Relaxed structures from a DFT study of randomly placed interstitial O atoms in Al3Sc (Pm-3m); 5.8 per 100 lattice sites

They can include metastable forms, forms that only their symmetry keeps from distorting, and reference structures, such as a clean host or a free molecule. Many lattices were held, and may come from another functional. Learned potentials proposed many of the starting structures, and made any amorphous part.

A periodic cell (156 Al, 12 O and 52 Sc atoms), relaxed in PBEsol with the lattice free:
220
Lattice="0.0135 8.254 -12.3798 0.0276 12.3646 8.2423 16.4965 0.0339 0.0045" pbc="T T T"
Sc 4.213 8.297 -12.35
Sc 8.207 8.31 -12.319
O 13.642 9.473 -11.185
Al 2.123 8.25 -10.328
Al 6.182 8.293 -10.295
Al 10.358 8.261 -10.31
Al 4.133 10.328 -10.307
Al 8.254 10.334 -10.296
Al 0.059 10.365 -10.291
Al 14.487 8.147 -10.21
Al 12.283 10.328 -10.233
Al 2.101 6.185 -8.287
Al 6.188 6.198 -8.273
Al 10.305 6.21 -8.258
Sc 0.046 8.25 -8.286
Sc 4.15 8.255 -8.259
Sc 8.235 8.286 -8.32
Al 2.094 10.312 -8.261
Al 10.306 10.333 -8.262
Sc 4.138 12.381 -8.255
Sc 12.409 12.382 -8.271
Al 14.451 6.201 -8.199
Sc 12.358 8.247 -8.152
Al 6.186 10.315 -8.249
Al 14.467 10.323 -8.204
Sc 8.266 12.304 -8.242
Sc 0.039 12.351 -8.19
Al 2.093 14.41 -8.225
Al 10.306 14.409 -8.22
Al 14.448 14.469 -8.235
O 7.062 15.292 -7.041
Al 2.096 4.15 -6.215
Al 0.09 6.189 -6.242
Al 4.157 6.191 -6.207
Al 8.164 6.154 -6.219
Al 12.404 6.19 -6.19
Al 6.216 8.235 -6.206
Al 2.122 8.252 -6.238
Al 14.503 8.279 -6.201
Al 10.333 8.391 -6.239
Al 0.036 10.305 -6.218
Al 4.16 10.314 -6.214
Al 8.248 10.276 -6.204
Al 12.435 10.37 -6.191
Al 2.083 12.351 -6.201
Al 6.187 12.358 -6.18
Al 10.364 12.36 -6.2
Al 14.462 12.396 -6.176
Al 4.102 14.44 -6.207
Al 12.393 14.434 -6.179
Al 16.512 14.43 -6.161
Al 10.325 16.449 -6.151
Al 14.44 16.486 -6.195
Al 6.149 16.639 -6.156
Al 8.379 14.384 -6.108
Al 2.084 16.467 -6.148
O 9.471 7.078 -5.276
Al 14.544 6.166 -4.341
Sc 12.36 4.063 -4.221
Al 2.118 6.182 -4.154
Sc 4.156 8.248 -4.15
Sc 0.145 8.25 -4.245
Sc 12.417 8.364 -4.168
Al 2.124 10.307 -4.208
Sc 8.311 12.322 -4.175
Sc 4.079 12.358 -4.174
Al 6.179 14.473 -4.22
Sc 8.214 4.047 -4.096
Sc 0.028 4.14 -4.146
Sc 4.142 4.146 -4.142
Al 6.209 6.183 -4.133
Sc 8.215 8.304 -4.07
Al 6.171 10.336 -4.129
Al 10.348 10.312 -4.111
Al 14.517 10.323 -4.142
Sc 0.029 12.365 -4.129
Sc 12.414 12.371 -4.112
Al 2.085 14.423 -4.128
Al 10.354 14.435 -4.081
Al 14.452 14.438 -4.111
Sc 16.506 16.442 -4.096
Sc 4.173 16.501 -4.138
Sc 8.315 16.532 -4.051
Sc 12.407 16.522 -4.116
Al 6.24 18.579 -4.119
Al 14.532 18.574 -4.124
Al 10.342 6.073 -4.01
Al 2.16 18.505 -4.018
Al 10.407 18.523 -3.97
O 13.593 7.033 -3.053
O 7.1 13.539 -2.922
Al 0.227 10.368 -2.168
Al 0.058 2.076 -2.105
Al 4.156 2.107 -2.064
Al 12.394 2.101 -2.053
Al 10.257 3.929 -2.117
Al 2.094 4.142 -2.094
Al 6.158 4.152 -2.059
Al 14.387 4.195 -2.101
Al 0.022 6.235 -2.117
Al 4.144 6.191 -2.075
Al 8.21 6.186 -2.066
Al 12.288 6.227 -2.059
Al 2.116 8.255 -2.118
Al 14.469 8.339 -2.101
Al 4.101 10.304 -2.091
Al 6.132 12.248 -2.052
Al 2.103 12.425 -2.07
Al 10.336 12.388 -2.054
Al 14.463 12.422 -2.059
Al 4.144 14.432 -2.092
Al 12.416 14.451 -2.056
Al 16.516 14.465 -2.062
Al 2.107 16.454 -2.066
Al 6.225 16.518 -2.063
Al 14.463 16.523 -2.06
Al 0.079 18.531 -2.097
Al 4.198 18.566 -2.064
Al 8.292 18.57 -2.063
Al 8.189 2.044 -2.049
Al 6.174 8.251 -2.047
Al 10.341 8.275 -2.042
Al 8.248 10.335 -2.041
Al 12.397 10.322 -2.029
Al 8.401 14.481 -2.017
Al 10.364 16.51 -2.026
Al 12.453 18.598 -2.019
O 15.4 9.611 -1.167
O 11 5.304 -1.12
Al 14.338 6.334 -0.161
Al 14.49 2.187 -0.13
Sc 0.039 4.108 -0.069
Sc 0.144 8.278 -0.073
Al 2.118 10.356 -0.052
Sc 0.045 0.046 0.026
Al 2.113 2.066 -0.014
Al 6.161 2.091 0.015
Al 10.302 2.055 0.01
Sc 4.126 4.138 -0.001
Sc 8.157 4.095 0.034
Sc 12.294 4.122 0.013
Al 2.083 6.178 -0.024
Al 6.158 6.199 0.013
Sc 4.116 8.249 -0.009
Sc 8.226 8.261 0.015
Al 6.159 10.305 -0.018
Al 10.306 10.343 -0.011
Sc 4.158 12.392 -0.022
Sc 8.249 12.384 -0.005
Sc 12.405 12.388 0.01
Sc 0.067 12.458 0.016
Al 6.207 14.446 -0.007
Al 2.113 14.453 -0.015
Al 10.356 14.453 0.007
Al 14.473 14.477 -0.02
Sc 0.053 16.496 -0.026
Sc 4.174 16.493 -0.028
Sc 8.277 16.505 -0.01
Sc 12.415 16.524 -0.003
Sc 12.333 8.347 0.133
Al 10.2 6.276 0.205
Al 14.418 10.422 0.153
O 15.279 5.408 1.117
Al 8.063 10.273 1.993
Al 0.146 10.387 1.988
Al 2.123 12.417 2.046
Al 6.181 12.385 2.031
Al 10.4 12.477 2.026
Al 8.273 14.439 2.027
Al 0.051 14.48 2.028
Al 4.158 14.455 2.037
Al 12.437 14.454 2.038
Al 6.206 16.48 2.046
Al 10.32 16.485 2.039
Al 14.48 16.49 2.022
Al 2.054 4.135 2.066
Al 6.166 4.109 2.069
Al 10.262 4.147 2.076
Al 14.438 4.083 2.112
Al 0.1 6.224 2.11
Al 4.089 6.188 2.05
Al 8.181 6.161 2.108
Al 12.3 6.212 2.099
Al 6.133 8.21 2.091
Al 14.418 8.226 2.068
Al 2.085 8.293 2.054
Al 10.292 8.287 2.096
Al 4.125 10.33 2.056
Al 12.376 10.364 2.131
Al 14.492 12.478 2.073
O 9.396 11.176 2.872
O 15.382 9.508 2.998
Al 6.112 6.138 4.026
Al 10.341 14.405 4.023
Sc 8.266 8.249 4.133
Sc 4.034 8.28 4.115
Al 6.159 10.294 4.101
Al 2.07 10.352 4.087
Sc 4.145 12.39 4.12
Sc 8.181 12.444 4.066
Sc 0.061 12.496 4.064
Al 2.116 14.485 4.073
Al 6.172 14.457 4.123
Al 14.485 14.482 4.118
Sc 0.075 8.188 4.187
Sc 12.285 8.257 4.165
Al 10.356 10.344 4.228
Sc 12.478 12.418 4.171
Al 14.414 10.393 4.266
Al 8.178 10.309 6.111
Al 2.163 12.521 6.13
Al 10.34 12.495 6.1
Al 4.133 10.34 6.195
Al 12.428 10.302 6.214
Al 16.428 10.274 6.172
Al 6.206 12.357 6.18
Al 14.539 12.422 6.198
O 1.26 11.185 7.033
O 9.479 11.188 7.107
Sc 12.442 12.368 8.228

A periodic cell (156 Al, 12 O and 52 Sc atoms), relaxed in PBEsol with the lattice free:
220
Lattice="-12.3573 -8.2569 -4.1342 -8.2284 4.1344 12.361 -4.1261 12.3826 -8.2417" pbc="T T T"
Al -14.424 4.042 -10.327
Al -12.474 6.109 -10.284
O -11.182 7.11 -9.393
Al -14.442 2.022 -8.255
Al -14.428 6.11 -8.348
Sc -12.383 3.966 -8.248
Sc -16.461 4.115 -8.247
Sc -8.174 8.262 -8.198
Sc -12.368 8.412 -8.242
Al -6.144 10.28 -8.19
Al -10.296 6.103 -8.117
O -13.536 7.105 -7.066
Al -12.366 -2.056 -6.201
Al -14.424 -0.009 -6.207
Al -10.34 0.012 -6.179
Al -12.376 2.034 -6.181
Al -16.478 2.062 -6.203
Al -8.29 2.082 -6.176
Al -18.524 4.126 -6.197
Al -14.421 4.096 -6.197
Al -10.307 4.072 -6.171
Al -12.248 6.12 -6.171
Al -20.573 6.176 -6.206
Al -16.493 6.19 -6.202
Al -8.232 6.194 -6.161
Al -10.292 8.227 -6.167
Al -6.179 8.247 -6.154
Al -4.107 10.288 -6.179
Al -14.468 8.397 -6.13
Al -8.216 10.316 -6.146
Al -6.176 12.372 -6.119
Al -14.402 -2.052 -4.174
Sc -16.491 -0.008 -4.152
Sc -12.369 0 -4.153
Sc -8.322 -0.017 -4.154
Al -6.245 2.139 -4.23
Sc -16.476 4.144 -4.155
Sc -12.377 4.138 -4.151
Al -18.541 6.183 -4.152
Sc -12.346 -4.118 -4.121
Al -10.333 -2.047 -4.136
Al -18.531 2.076 -4.147
Al -14.429 2.068 -4.146
Al -10.329 2.07 -4.135
Sc -8.241 4.126 -4.108
Sc -4.105 4.226 -4.142
Al -14.412 6.211 -4.12
Al -10.297 6.193 -4.111
Al -6.186 6.204 -4.105
Sc -4.116 8.245 -4.128
Sc -16.477 8.257 -4.147
Sc -12.331 8.273 -4.056
Sc -8.233 8.251 -4.106
Al -14.4 10.323 -4.087
Al -10.262 10.305 -4.107
Al -6.165 10.31 -4.105
Sc -8.231 12.376 -4.112
Sc -12.387 -8.191 -4.019
O -5.336 1.216 -2.89
Al -14.418 -0.029 -2.152
Al -14.39 -4.112 -2.076
Al -6.139 -3.969 -2.082
Al -16.421 -2.084 -2.135
Al -12.371 -2.054 -2.1
Al -8.276 -2.039 -2.082
Al -10.331 0.003 -2.088
Al -8.285 2.029 -2.101
Al -16.497 2.073 -2.119
Al -12.352 2.075 -2.128
Al -14.41 4.148 -2.098
Al -10.327 4.126 -2.113
Al -18.556 4.178 -2.124
Al -6.159 4.165 -2.065
Al -2.015 4.17 -2.084
Al -20.607 6.188 -2.078
Al -16.483 6.231 -2.119
Al -12.358 6.191 -2.077
Al -8.225 6.196 -2.053
Al -4.098 6.211 -2.071
Al -18.552 8.232 -2.091
Al -14.429 8.25 -2.06
Al -10.291 8.248 -2.063
Al -6.174 8.276 -2.068
Al -12.344 10.274 -2.055
Al -8.217 10.323 -2.066
Al -10.263 12.346 -2.066
Al -12.364 -6.161 -2.033
Al -10.313 -4.139 -2.048
Al -6.246 -0.113 -1.985
Al -4.006 2.157 -2.019
Al -16.457 10.276 -2.043
Al -18.584 2.106 -0.173
Al -14.397 2.053 -0.226
Sc -16.441 -0.092 -0.131
Sc -12.432 -0.006 -0.098
Al -10.342 2.034 -0.082
Sc -8.317 4.073 -0.115
Sc -16.523 4.249 -0.114
Al -6.16 6.184 -0.074
Al -14.4 -6.217 -0.001
Sc -16.363 -4.088 0.02
Sc -12.415 -4.103 -0.025
Al -14.399 -2.074 -0.028
Al -6.122 -2.053 0.042
Al -10.347 -2.048 -0.037
Sc -8.233 0.029 0.015
Al -6.126 2.061 0
Sc -20.586 4.131 -0.028
Sc -12.308 4.15 -0.046
Sc -4.026 4.107 -0.048
Al -22.666 6.16 0.009
Al -18.566 6.221 -0.027
Al -14.421 6.194 -0.023
Al -10.291 6.204 -0.017
Sc -12.359 8.246 -0.014
Sc -20.544 8.286 0.009
Sc -16.505 8.251 -0.006
Sc -8.256 8.316 -0.036
Al -18.56 10.319 0.027
Al -14.43 10.269 0
Al -10.28 10.298 -0.016
Sc -12.308 12.261 -0.046
Sc -8.238 12.372 -0.009
Al -10.301 14.394 -0.048
Sc -4.039 -0.028 0.073
Al -2.025 2.098 0.066
O -17.552 1.238 1.099
O -15.38 2.905 1.08
O -7.116 5.21 1.237
Al -14.41 -4.177 2.046
Al -12.371 -2.032 2.025
Al -18.541 -0.051 2.042
Al -10.267 -0.142 2.005
Al -20.596 2.078 2.025
Al -12.476 2.125 1.984
Al -22.644 4.112 2.039
Al -5.905 4.109 2.029
Al -14.454 4.246 2.047
Al -10.315 4.156 2.044
Al -20.577 6.166 2.032
Al -12.361 6.228 2.025
Al -10.326 8.287 2.039
Al -6.204 8.266 2.029
Al -8.266 10.326 2.039
Al -12.41 14.194 2.018
Al -8.201 -2.066 2.109
Al -16.465 -2.042 2.071
Al -14.416 -0.02 2.075
Al -6.152 -0.004 2.088
Al -8.351 2.016 2.055
Al -4.039 2.054 2.089
Al -18.534 4.168 2.062
Al -16.495 6.198 2.063
Al -8.393 6.246 2.067
Al -18.547 8.236 2.069
Al -14.436 8.251 2.053
Al -16.474 10.295 2.084
Al -12.359 10.283 2.061
Al -14.412 12.264 2.067
Al -10.295 12.327 2.066
Al -16.491 2.13 2.278
O -11.312 15.384 2.845
O -11.17 1.195 2.909
O -7.09 3.059 2.909
Al -14.4 -2.175 3.971
Sc -16.525 -4.209 4.076
Al -18.488 -2.023 4.113
Sc -20.561 0.037 4.087
Al -22.634 2.085 4.085
Al -14.396 2.087 4.144
Sc -20.595 4.134 4.107
Sc -12.428 4.242 4.067
Al -18.544 6.179 4.104
Al -14.449 6.237 4.138
Al -6.155 6.207 4.14
Al -10.344 6.251 4.084
Sc -8.286 8.24 4.071
Sc -16.492 8.259 4.125
Sc -12.374 8.269 4.119
Al -14.421 10.293 4.125
Al -10.296 10.314 4.121
Sc -8.176 -0.094 4.172
Sc -16.488 0.038 4.177
Sc -12.338 -0.013 4.154
Al -18.563 2.099 4.165
Al -10.253 2.119 4.23
Al -6.123 2.062 4.176
Sc -16.504 4.176 4.207
Sc -8.328 4.169 4.239
Sc -12.386 12.288 4.159
O -15.193 -1.178 5.304
Al -18.484 -3.999 6.125
Al -6.122 4.131 6.124
Al -10.318 4.341 6.128
Al -16.527 -2.097 6.223
Al -20.571 -2.032 6.165
Al -10.284 -0.057 6.186
Al -18.531 0.002 6.195
Al -8.156 2.005 6.171
Al -16.488 2.075 6.21
Al -12.355 2.064 6.158
Al -14.425 4.147 6.192
Al -12.391 6.248 6.186
Al -8.245 6.277 6.162
Al -14.43 8.307 6.176
Al -10.299 8.296 6.166
Al -12.358 10.324 6.183
Al -14.388 0.163 6.284
O -11.037 3.002 7.187
Sc -8.158 4.241 8.124
Al -18.531 -2.055 8.242
Sc -12.406 4.191 8.205
Al -10.302 6.268 8.248
Sc -12.405 -0.093 8.279
Sc -16.528 0.066 8.262
Al -10.24 1.789 8.285
Al -14.425 2.111 8.265
O -9.389 3.038 9.382
Al -12.347 2.065 10.324
Al -10.298 4.307 10.376

A periodic cell (156 Al, 12 O and 52 Sc atoms), relaxed in PBEsol with the lattice free:
220
Lattice="-4.1299 12.3752 -0.0003 0.0145 0.0054 -16.5227 -16.4674 -4.1076 0.0159" pbc="T T T"
Al -10.289 -2.082 -16.5
Sc -12.338 0.027 -16.493
Sc -16.435 0.13 -16.485
Sc -16.451 4.142 -16.493
Sc -4.213 4.154 -16.502
Al -18.498 6.181 -16.462
Sc -16.373 8.188 -16.456
Al -2.065 2.035 -16.415
O -7.185 1.254 -15.378
O -9.344 2.986 -15.447
O -11.013 5.208 -15.403
O -15.26 -2.98 -15.28
Al -6.156 -0.047 -14.46
Al -4.136 2.057 -14.482
Al -6.174 4.181 -14.455
Al -2.083 4.153 -14.496
Al -14.429 4.267 -14.483
Al -12.367 6.19 -14.46
Al -8.182 6.23 -14.462
Al -4.107 6.224 -14.47
Al -10.297 8.259 -14.494
Al -6.168 8.275 -14.476
Al -12.336 10.315 -14.451
Al -8.22 10.31 -14.491
Al -12.308 -2.089 -14.439
Al -16.566 -2.013 -14.402
Al -10.262 -0.089 -14.421
Al -14.391 0.003 -14.422
Al -2.03 -0.026 -14.436
Al -12.282 2.029 -14.449
Al -16.5 2.105 -14.409
Al -18.543 4.14 -14.43
Al -16.462 6.184 -14.415
Al -18.485 8.104 -14.356
Al -14.384 8.247 -14.427
Al -4.122 10.309 -14.424
Al -8.267 2.116 -14.204
Al -10.261 4.06 -14.219
O -13.598 2.936 -13.512
Sc -4.147 4.103 -12.473
Sc -8.262 8.234 -12.471
Al -10.279 -2.114 -12.369
Sc -16.468 0.004 -12.381
Sc -4.126 -0.004 -12.404
Al -10.342 1.938 -12.403
Al -2.084 2.035 -12.407
Al -14.447 6.201 -12.358
Al -6.141 6.231 -12.444
Al -2.088 6.176 -12.406
Sc -16.475 8.25 -12.367
Sc -12.334 8.235 -12.396
Sc -4.122 8.262 -12.371
Al -10.299 10.278 -12.423
Al -6.212 10.299 -12.395
Al -14.425 -2.095 -12.338
Sc -12.331 -0.105 -12.339
Sc -8.208 -0.128 -12.317
Al -6.174 2.042 -12.346
Sc -16.552 4.163 -12.327
Sc -12.432 4.198 -12.278
Sc -8.137 4.246 -12.324
Al -18.559 6.187 -12.318
Al -10.298 6.203 -12.341
Sc -4.168 12.329 -12.301
Al -14.466 1.988 -12.21
O -9.415 2.959 -11.178
Al -2.031 3.995 -10.399
Al -4.18 6.233 -10.364
Al -6.144 8.179 -10.368
Al -8.35 10.363 -10.381
Al -16.461 -2.081 -10.296
Al -12.332 -2.085 -10.291
Al -14.399 -0.072 -10.3
Al -10.274 -0.05 -10.312
Al -6.151 0.006 -10.317
Al -2.091 0.022 -10.308
Al -12.349 2.047 -10.319
Al -8.101 2.038 -10.268
Al -16.475 2.053 -10.288
Al -4.12 2.091 -10.342
Al -14.434 4.122 -10.285
Al -18.567 4.162 -10.303
Al -6.141 4.15 -10.297
Al -16.483 6.228 -10.307
Al -12.366 6.243 -10.286
Al -8.21 6.236 -10.292
Al -18.532 8.264 -10.277
Al -14.399 8.259 -10.303
Al -10.272 8.258 -10.325
Al -12.336 10.275 -10.304
Al -4.137 10.317 -10.297
Al -10.289 4.289 -10.243
O -2.898 5.296 -9.427
O -7.063 9.464 -9.427
Al -14.349 2.031 -8.39
Al -10.261 -2.063 -8.264
Sc -8.192 0.032 -8.326
Al -10.247 2.092 -8.262
Al -2.055 2.077 -8.275
Sc -16.542 4.185 -8.29
Sc -12.265 4.159 -8.29
Al -10.27 10.334 -8.274
Sc -4.153 12.369 -8.256
Al -14.386 -2.08 -8.228
Sc -16.433 -0.084 -8.246
Sc -12.33 0.007 -8.25
Sc -4.14 0.09 -8.221
Al -6.171 2.084 -8.202
Sc -4.159 4.091 -8.189
Sc -8.176 4.187 -8.172
Al -14.391 6.193 -8.245
Al -10.282 6.209 -8.201
Al -18.531 6.253 -8.234
Al -6.125 6.25 -8.25
Sc -8.265 8.219 -8.183
Sc -16.45 8.257 -8.226
Sc -12.344 8.269 -8.232
Sc -4.063 8.331 -8.197
Al -18.503 2.143 -8.101
Al -6.164 10.386 -8.112
O -15.281 2.946 -7.092
Al -10.322 0.165 -6.252
Al -16.489 -2.072 -6.197
Al -12.365 -2.038 -6.19
Al -14.41 0.024 -6.232
Al -6.193 0.002 -6.192
Al -2.08 0.045 -6.173
Al -12.336 2.12 -6.222
Al -8.235 2.065 -6.188
Al -4.126 2.07 -6.152
Al -10.27 4.126 -6.175
Al -2.063 4.115 -6.208
Al -14.369 4.242 -6.154
Al -16.449 6.183 -6.184
Al -12.319 6.198 -6.199
Al -4.104 6.222 -6.19
Al -14.383 8.228 -6.198
Al -10.3 8.248 -6.161
Al -18.554 8.276 -6.169
Al -6.165 8.284 -6.187
Al -12.26 10.288 -6.229
Al -8.25 10.342 -6.193
Al -4.116 10.335 -6.17
Al -16.561 2.049 -6.125
Al -6.173 4.149 -6.149
Al -18.512 4.181 -6.141
Al -8.224 6.195 -6.15
O -9.449 -1.158 -5.316
Al -14.468 -2.008 -4.278
Sc -16.435 0.05 -4.198
Sc -12.414 0.124 -4.17
Al -10.301 2.081 -4.158
Sc -16.415 8.214 -4.178
Sc -4.121 0.012 -4.122
Sc -0.078 -0.012 -4.141
Sc -8.187 0.053 -4.088
Al -14.435 2.124 -4.126
Al -6.148 2.096 -4.114
Al -2.061 2.079 -4.147
Sc -12.359 4.139 -4.143
Sc -8.22 4.143 -4.137
Sc -4.105 4.143 -4.137
Sc -16.507 4.182 -4.056
Al -18.549 6.235 -4.094
Al -14.409 6.183 -4.111
Al -10.285 6.192 -4.12
Al -6.163 6.217 -4.138
Al -2.072 6.22 -4.129
Sc -12.339 8.188 -4.109
Sc -8.237 8.273 -4.149
Sc -4.117 8.272 -4.135
Al -10.316 10.31 -4.146
Al -6.2 10.32 -4.144
Al -10.329 -2.118 -4.027
O -13.52 -2.905 -2.977
Al -16.354 -2.083 -2.085
Al -10.328 0.006 -2.133
Al -6.144 0.016 -2.054
Al -2.057 -0.021 -2.077
Al -14.435 0.068 -2.089
Al -16.484 2.089 -2.061
Al -12.403 2.088 -2.11
Al -8.219 2.093 -2.081
Al -4.095 2.08 -2.084
Al -14.437 4.148 -2.084
Al -10.289 4.145 -2.11
Al -6.153 4.174 -2.132
Al -2.116 4.281 -2.115
Al -12.336 6.202 -2.08
Al -8.215 6.237 -2.131
Al -4.144 6.221 -2.071
Al -10.292 8.291 -2.099
Al -6.183 8.267 -2.082
Al -12.371 10.282 -2.125
Al -8.238 10.318 -2.08
Al -4.144 10.287 -2.095
Al -12.25 -2.014 -1.991
Al -18.535 4.148 -2.043
Al -16.484 6.202 -2.038
Al -18.533 8.162 -1.993
Al -14.427 8.24 -2.049
O -1.197 2.978 -1.213
Al -10.321 2.036 -0.184
Al -10.273 6.273 -0.172
Al -14.378 -2.034 -0.067
Sc -8.279 -0.094 -0.102
Al -6.146 2.081 -0.134
Sc -12.396 4.135 -0.124
Sc -8.151 4.232 -0.114
Sc -4.048 -0.005 -0.036
Al -14.412 2.095 -0.01
Al -14.37 6.201 -0.01
Al -6.157 6.249 -0.019
Al -2.092 6.199 -0.004
Sc -8.254 8.246 -0.017
Sc -12.371 8.326 -0.03
Sc -4.119 8.269 -0.011
Al -10.282 10.339 -0.012
Al -6.2 10.28 -0.018
Sc -4.135 12.256 -0.025
